Relaxed surfaces of YPdAg (Cmcm)

Miller indices refer to the conventional cell with roughly a = 4.6 Å, b = 9.6 Å, c = 5.7 Å. A slab's termination, or an adsorbate's site, needn't be the most stable one. Unless it was free, the lattice is the bulk crystal's, which may come from another functional.

A (130) slab (8 Ag, 8 Pd and 8 Y atoms), relaxed in r2SCAN:
24
Lattice="5.6483 0 0 0 8.3134 0 0 0 24.0209" pbc="T T F"
Pd 1.412 4.945 7.731
Y 1.412 2.033 8.085
Ag 2.841 7.398 8.13
Ag 5.631 7.398 8.13
Y 4.236 4.473 8.39
Pd 4.236 1.556 8.555
Pd 1.412 0.293 10.349
Y 1.412 5.66 10.405
Ag 2.838 2.749 10.776
Ag 5.634 2.749 10.776
Y 4.236 8.131 10.874
Pd 4.236 5.203 11.138
Pd 1.412 4.094 12.882
Y 1.412 1.167 13.147
Ag 0.014 6.549 13.245
Ag 2.81 6.549 13.245
Y 4.236 3.638 13.616
Pd 4.236 0.691 13.672
Pd 1.412 7.742 15.465
Y 1.412 4.824 15.631
Ag 0.017 1.9 15.891
Ag 2.807 1.9 15.891
Y 4.236 7.264 15.936
Pd 4.236 4.352 16.29

A (130) slab with H added as an adsorbate (16 Ag, 1 H, 16 Pd and 16 Y atoms), relaxed in r2SCAN with the first 24 atoms held:
49
Lattice="5.6483 8.3134 0 -5.6483 8.3134 0 0 0 24.0209" pbc="T T F"
Pd 1.412 4.945 6.481
Pd 1.412 13.259 6.481
Y -4.236 10.347 6.835
Y 1.412 10.347 6.835
Ag -2.807 7.398 6.88
Ag -0.017 7.398 6.88
Ag 2.841 7.398 6.88
Ag -0.017 15.711 6.88
Y -1.412 4.473 7.14
Y -1.412 12.787 7.14
Pd -1.412 9.869 7.305
Pd 4.236 9.869 7.305
Pd -4.236 8.607 9.099
Pd 1.412 8.607 9.099
Y 1.412 5.66 9.155
Y 1.412 13.973 9.155
Ag -0.014 2.749 9.526
Ag -2.81 11.062 9.526
Ag -0.014 11.062 9.526
Ag 2.838 11.062 9.526
Y -1.412 8.131 9.624
Y 4.236 8.131 9.624
Pd -1.412 5.203 9.888
Pd -1.412 13.517 9.888
Pd 1.418 12.405 11.63
Pd 1.416 4.085 11.651
Y -4.241 9.473 11.902
Y 1.422 9.479 11.88
Ag 0.004 6.538 12.003
Ag 2.8 6.541 12.026
Ag -2.852 6.555 11.994
Ag -0.014 14.848 12.032
Y -1.401 3.658 12.369
Pd -1.407 9.002 12.404
Pd 4.239 9.021 12.407
Y -1.411 11.945 12.36
Pd -4.271 7.754 14.22
Pd 1.341 7.83 14.177
Y 1.396 13.146 14.383
Y 1.426 4.885 14.45
Ag -0.001 1.93 14.635
Ag -2.864 10.229 14.612
Ag 2.792 10.249 14.619
Ag -0.022 10.313 14.625
Y -1.447 7.301 14.692
Y 4.152 7.308 14.73
Pd -1.413 4.394 15.036
Pd -1.424 12.709 15.106
H 3.142 5.601 15.88

A (130) slab with H added as an adsorbate (16 Ag, 1 H, 16 Pd and 16 Y atoms), relaxed in r2SCAN with the first 24 atoms held:
49
Lattice="5.6483 8.3134 0 -5.6483 8.3134 0 0 0 24.0209" pbc="T T F"
Pd 1.412 4.945 6.481
Pd 1.412 13.259 6.481
Y -4.236 10.347 6.835
Y 1.412 10.347 6.835
Ag -2.807 7.398 6.88
Ag -0.017 7.398 6.88
Ag 2.841 7.398 6.88
Ag -0.017 15.711 6.88
Y -1.412 4.473 7.14
Y -1.412 12.787 7.14
Pd -1.412 9.869 7.305
Pd 4.236 9.869 7.305
Pd -4.236 8.607 9.099
Pd 1.412 8.607 9.099
Y 1.412 5.66 9.155
Y 1.412 13.973 9.155
Ag -0.014 2.749 9.526
Ag -2.81 11.062 9.526
Ag -0.014 11.062 9.526
Ag 2.838 11.062 9.526
Y -1.412 8.131 9.624
Y 4.236 8.131 9.624
Pd -1.412 5.203 9.888
Pd -1.412 13.517 9.888
Pd 1.412 4.075 11.635
Pd 1.412 12.4 11.634
Y -4.236 9.447 11.912
Y 1.412 9.48 11.864
Ag -2.829 6.533 12.017
Ag 0.019 6.532 12.02
Ag 2.805 6.532 12.02
Ag 0.005 14.846 12.017
Y -1.401 3.619 12.353
Y -1.423 11.933 12.353
Pd -1.398 8.966 12.455
Pd 4.222 8.966 12.455
Pd -4.236 7.707 14.235
Pd 1.412 7.691 14.285
Y 1.412 4.779 14.424
Y 1.412 13.123 14.39
Ag 0.014 1.868 14.642
Ag -2.838 10.181 14.642
Ag 0.019 10.201 14.612
Ag 2.806 10.201 14.612
Y -1.369 7.213 14.742
Y 4.193 7.213 14.742
Pd -1.43 4.316 15.022
Pd -1.394 12.629 15.022
H 1.412 6.765 15.736

A (130) slab with CO added as an adsorbate (16 Ag, 1 C, 1 O, 16 Pd and 16 Y atoms), relaxed in r2SCAN with the first 24 atoms held:
50
Lattice="5.6483 8.3134 0 -5.6483 8.3134 0 0 0 24.0209" pbc="T T F"
Pd 1.412 4.945 6.481
Pd 1.412 13.259 6.481
Y -4.236 10.347 6.835
Y 1.412 10.347 6.835
Ag -2.807 7.398 6.88
Ag -0.017 7.398 6.88
Ag 2.841 7.398 6.88
Ag -0.017 15.711 6.88
Y -1.412 4.473 7.14
Y -1.412 12.787 7.14
Pd -1.412 9.869 7.305
Pd 4.236 9.869 7.305
Pd -4.236 8.607 9.099
Pd 1.412 8.607 9.099
Y 1.412 5.66 9.155
Y 1.412 13.973 9.155
Ag -0.014 2.749 9.526
Ag -2.81 11.062 9.526
Ag -0.014 11.062 9.526
Ag 2.838 11.062 9.526
Y -1.412 8.131 9.624
Y 4.236 8.131 9.624
Pd -1.412 5.203 9.888
Pd -1.412 13.517 9.888
Pd 1.407 4.088 11.63
Pd 1.418 12.403 11.629
Y -4.22 9.469 11.896
Y 1.414 9.468 11.886
Ag -2.819 6.546 12.044
Ag 0.001 6.536 12.043
Ag 2.804 6.526 12.015
Ag 0.019 14.854 11.995
Y -1.397 3.614 12.331
Pd -1.4 9.016 12.402
Pd 4.24 8.977 12.412
Y -1.415 11.964 12.35
Pd -4.265 7.764 14.214
Pd 1.433 7.805 14.184
Y 1.422 13.15 14.384
Y 1.403 4.827 14.485
Ag 0.008 1.904 14.63
Ag 2.812 10.246 14.63
Ag -2.85 10.267 14.604
Ag 0.021 10.257 14.612
Y 4.231 7.291 14.708
Y -1.444 7.424 14.859
Pd -1.442 4.326 15.025
Pd -1.384 12.701 15.019
C -0.173 5.616 16.108
O -0.769 6.422 16.822

A (130) slab with CO added as an adsorbate (16 Ag, 1 C, 1 O, 16 Pd and 16 Y atoms), relaxed in r2SCAN with the first 24 atoms held:
50
Lattice="5.6483 8.3134 0 -5.6483 8.3134 0 0 0 24.0209" pbc="T T F"
Pd 1.412 4.945 6.481
Pd 1.412 13.259 6.481
Y -4.236 10.347 6.835
Y 1.412 10.347 6.835
Ag -2.807 7.398 6.88
Ag -0.017 7.398 6.88
Ag 2.841 7.398 6.88
Ag -0.017 15.711 6.88
Y -1.412 4.473 7.14
Y -1.412 12.787 7.14
Pd -1.412 9.869 7.305
Pd 4.236 9.869 7.305
Pd -4.236 8.607 9.099
Pd 1.412 8.607 9.099
Y 1.412 5.66 9.155
Y 1.412 13.973 9.155
Ag -0.014 2.749 9.526
Ag -2.81 11.062 9.526
Ag -0.014 11.062 9.526
Ag 2.838 11.062 9.526
Y -1.412 8.131 9.624
Y 4.236 8.131 9.624
Pd -1.412 5.203 9.888
Pd -1.412 13.517 9.888
Pd 1.417 4.093 11.64
Pd 1.407 12.406 11.64
Y -4.245 9.479 11.891
Y 1.421 9.479 11.891
Ag -2.842 6.542 11.994
Ag 0.018 6.542 11.994
Ag 2.824 6.546 12.019
Ag 0 14.859 12.019
Y -1.412 3.653 12.364
Pd -1.412 8.992 12.404
Pd 4.236 9.02 12.408
Y -1.412 11.943 12.369
Pd -4.234 7.754 14.186
Pd 1.41 7.754 14.186
Y 1.438 4.82 14.397
Y 1.387 13.134 14.397
Ag 0.019 1.923 14.624
Ag -2.837 10.217 14.635
Ag 0.013 10.217 14.635
Ag 2.805 10.237 14.624
Y -1.412 7.273 14.694
Y 4.236 7.34 14.812
Pd -1.412 4.376 15.032
Pd -1.412 12.606 15.233
C -1.412 13.766 16.792
O 4.236 6.629 17.045

A (130) slab with CO added as an adsorbate (16 Ag, 1 C, 1 O, 16 Pd and 16 Y atoms), relaxed in r2SCAN with the first 24 atoms held:
50
Lattice="5.6483 8.3134 0 -5.6483 8.3134 0 0 0 24.0209" pbc="T T F"
Pd 1.412 4.945 6.481
Pd 1.412 13.259 6.481
Y -4.236 10.347 6.835
Y 1.412 10.347 6.835
Ag -2.807 7.398 6.88
Ag -0.017 7.398 6.88
Ag 2.841 7.398 6.88
Ag -0.017 15.711 6.88
Y -1.412 4.473 7.14
Y -1.412 12.787 7.14
Pd -1.412 9.869 7.305
Pd 4.236 9.869 7.305
Pd -4.236 8.607 9.099
Pd 1.412 8.607 9.099
Y 1.412 5.66 9.155
Y 1.412 13.973 9.155
Ag -0.014 2.749 9.526
Ag -2.81 11.062 9.526
Ag -0.014 11.062 9.526
Ag 2.838 11.062 9.526
Y -1.412 8.131 9.624
Y 4.236 8.131 9.624
Pd -1.412 5.203 9.888
Pd -1.412 13.517 9.888
Pd 1.418 4.093 11.635
Pd 1.406 12.407 11.635
Y -4.245 9.479 11.893
Y 1.421 9.479 11.893
Ag -2.839 6.548 11.99
Ag 0.015 6.548 11.99
Ag 2.821 6.548 12.018
Ag 0.004 14.861 12.018
Y -1.412 3.651 12.359
Pd -1.412 9.001 12.411
Pd 4.236 9.026 12.398
Y -1.412 11.95 12.37
Pd -4.22 7.749 14.199
Pd 1.396 7.749 14.199
Y 1.414 4.828 14.385
Y 1.41 13.142 14.385
Ag 0.015 1.906 14.628
Ag -2.839 10.221 14.633
Ag 0.015 10.221 14.633
Ag 2.809 10.219 14.628
Y -1.412 7.276 14.696
Y 4.236 7.289 14.774
Pd -1.412 4.366 15.028
Pd -1.412 12.617 15.152
C -1.412 14.111 16.694
O -1.412 13.605 17.748

A (130) slab with CO added as an adsorbate (16 Ag, 1 C, 1 O, 16 Pd and 16 Y atoms), relaxed in r2SCAN with the first 24 atoms held:
50
Lattice="5.6483 8.3134 0 -5.6483 8.3134 0 0 0 24.0209" pbc="T T F"
Pd 1.412 4.945 6.481
Pd 1.412 13.259 6.481
Y -4.236 10.347 6.835
Y 1.412 10.347 6.835
Ag -2.807 7.398 6.88
Ag -0.017 7.398 6.88
Ag 2.841 7.398 6.88
Ag -0.017 15.711 6.88
Y -1.412 4.473 7.14
Y -1.412 12.787 7.14
Pd -1.412 9.869 7.305
Pd 4.236 9.869 7.305
Pd -4.236 8.607 9.099
Pd 1.412 8.607 9.099
Y 1.412 5.66 9.155
Y 1.412 13.973 9.155
Ag -0.014 2.749 9.526
Ag -2.81 11.062 9.526
Ag -0.014 11.062 9.526
Ag 2.838 11.062 9.526
Y -1.412 8.131 9.624
Y 4.236 8.131 9.624
Pd -1.412 5.203 9.888
Pd -1.412 13.517 9.888
Pd 1.413 4.088 11.633
Pd 1.413 12.412 11.636
Y -4.236 9.471 11.895
Y 1.412 9.478 11.895
Ag 0.014 6.543 11.995
Ag 2.81 6.543 11.994
Ag -2.843 6.557 12.017
Ag 0.019 14.87 12.017
Y -1.419 3.646 12.357
Pd -1.406 8.997 12.429
Pd 4.23 8.997 12.429
Y -1.404 11.96 12.357
Pd 1.413 7.739 14.215
Pd -4.236 7.728 14.303
Y 1.412 4.804 14.392
Y 1.413 13.134 14.451
Ag 0.011 1.905 14.612
Ag -2.835 10.22 14.612
Ag 0.019 10.222 14.624
Ag 2.805 10.222 14.623
Y -1.375 7.247 14.7
Y 4.2 7.247 14.699
Pd -1.38 4.354 15.028
Pd -1.442 12.668 15.029
C -4.205 6.689 16.156
O -4.188 7.131 17.241

A (130) slab (10 Ag, 10 Pd and 10 Y atoms), relaxed in r2SCAN:
30
Lattice="5.6483 0 0 0 8.3134 0 0 0 26.6305" pbc="T T F"
Pd 1.412 4.945 7.795
Y 1.412 2.038 8.008
Ag 2.843 7.396 8.141
Ag 5.629 7.396 8.141
Y 4.236 4.483 8.394
Pd 4.236 1.553 8.541
Pd 1.412 0.337 10.291
Y 1.412 5.707 10.469
Ag 2.83 2.78 10.721
Ag 5.642 2.78 10.721
Y 4.236 8.158 10.907
Pd 4.236 5.231 11.15
Pd 1.412 4.036 12.884
Y 1.412 1.116 13.074
Ag 0 6.501 13.315
Ag 2.824 6.501 13.315
Y 4.236 3.572 13.556
Pd 4.236 0.651 13.746
Pd 1.412 7.77 15.48
Y 1.412 4.844 15.724
Ag 0.006 1.907 15.91
Ag 2.818 1.907 15.91
Y 4.236 7.294 16.162
Pd 4.236 4.351 16.34
Pd 1.412 3.135 18.09
Y 1.412 0.205 18.236
Ag 0.019 5.605 18.489
Ag 2.805 5.605 18.489
Y 4.236 2.649 18.623
Pd 4.236 8.056 18.836

A (010) slab (12 Ag, 12 Pd and 12 Y atoms), relaxed in r2SCAN:
36
Lattice="5.6483 0 0 0 9.0611 0 0 0 29.6656" pbc="T T F"
Ag 0.019 0.004 7.786
Ag 2.805 0.004 7.786
Pd 4.236 2.202 8.812
Pd 4.236 6.874 8.823
Y 1.412 2.212 9.553
Y 1.412 6.859 9.558
Y 4.236 4.533 10.524
Y 4.236 0.009 10.58
Pd 1.412 4.531 11.308
Pd 1.412 0.004 11.428
Ag 0.005 2.278 12.447
Ag 2.819 2.278 12.447
Ag 0.003 6.786 12.439
Ag 2.822 6.786 12.439
Pd 4.236 0.006 13.511
Pd 4.236 4.527 13.465
Y 1.412 0.002 14.334
Y 1.412 4.527 14.31
Y 4.236 6.793 15.331
Y 4.236 2.269 15.356
Pd 1.412 2.269 16.201
Pd 1.412 6.79 16.155
Ag 2.827 0.01 17.227
Ag 5.646 0.01 17.227
Ag 2.829 4.518 17.219
Ag 5.644 4.518 17.219
Pd 4.236 6.792 18.238
Pd 4.236 2.264 18.358
Y 1.412 2.262 19.142
Y 1.412 6.787 19.085
Y 4.236 4.584 20.113
Y 4.236 8.998 20.108
Pd 1.412 8.983 20.843
Pd 1.412 4.593 20.854
Ag 2.843 6.792 21.879
Ag 5.629 6.792 21.879

A (001) slab (12 Ag, 12 Pd and 12 Y atoms), relaxed in r2SCAN:
36
Lattice="5.2973 0 0 1.4226 8.1908 0 0 0 32.2449" pbc="T T F"
Ag 6.627 8.147 7.768
Pd 3.284 1.516 9.148
Y 0.697 2.801 9.095
Pd 1.282 5.651 9.134
Y 3.979 6.922 9.102
Ag 3.327 4.078 10.367
Ag 6.681 8.17 10.518
Pd 5.256 2.495 11.849
Y 2.603 1.246 11.895
Y 5.976 5.313 11.86
Pd 3.34 6.579 11.867
Ag 3.359 4.096 13.284
Ag 6.713 8.185 13.308
Pd 3.383 1.603 14.711
Y 0.734 2.859 14.695
Pd 1.448 5.694 14.702
Y 4.1 6.944 14.707
Ag 0.005 0.002 16.123
Ag 3.355 4.093 16.122
Pd 5.274 2.493 17.534
Y 5.979 5.342 17.538
Pd 3.335 6.592 17.543
Y 2.626 1.236 17.55
Ag 3.367 4.101 18.937
Ag 0.001 -0.001 18.961
Y 0.757 2.849 20.35
Pd 3.401 1.6 20.396
Pd 1.443 5.707 20.378
Y 4.104 6.973 20.385
Ag 3.399 4.117 21.727
Ag 0.033 0.018 21.878
Pd 5.373 2.579 23.096
Y 6.101 5.364 23.143
Pd 3.501 6.635 23.111
Y 2.663 1.294 23.15
Ag 3.453 4.139 24.477

A (011) slab (10 Ag, 10 Pd and 10 Y atoms), relaxed in r2SCAN:
30
Lattice="4.5305 0 0 0 11.1186 0 0 0 26.3957" pbc="T T F"
Pd 0 4.253 7.909
Y 2.265 10.628 8.164
Ag 2.265 2.702 8.325
Ag 0 8.327 8.36
Y 2.265 5.891 8.614
Pd 0 1.084 8.928
Pd 2.265 8.449 10.019
Y 0 3.564 10.532
Ag 0 6.791 10.743
Ag 2.265 1.239 10.758
Y 0 10.056 10.976
Pd 2.265 5.217 11.457
Pd 0 1.429 12.543
Y 2.265 7.732 12.907
Ag 0 5.38 13.198
Ag 2.265 10.939 13.198
Y 2.265 3.028 13.488
Pd 0 9.331 13.853
Pd 2.265 5.543 14.939
Y 0 0.704 15.42
Ag 2.265 9.52 15.637
Ag 0 3.969 15.652
Y 0 7.196 15.863
Pd 2.265 2.311 16.376
Pd 0 9.676 17.468
Y 2.265 4.868 17.782
Ag 0 2.433 18.036
Ag 2.265 8.058 18.071
Y 2.265 0.132 18.232
Pd 0 6.506 18.487
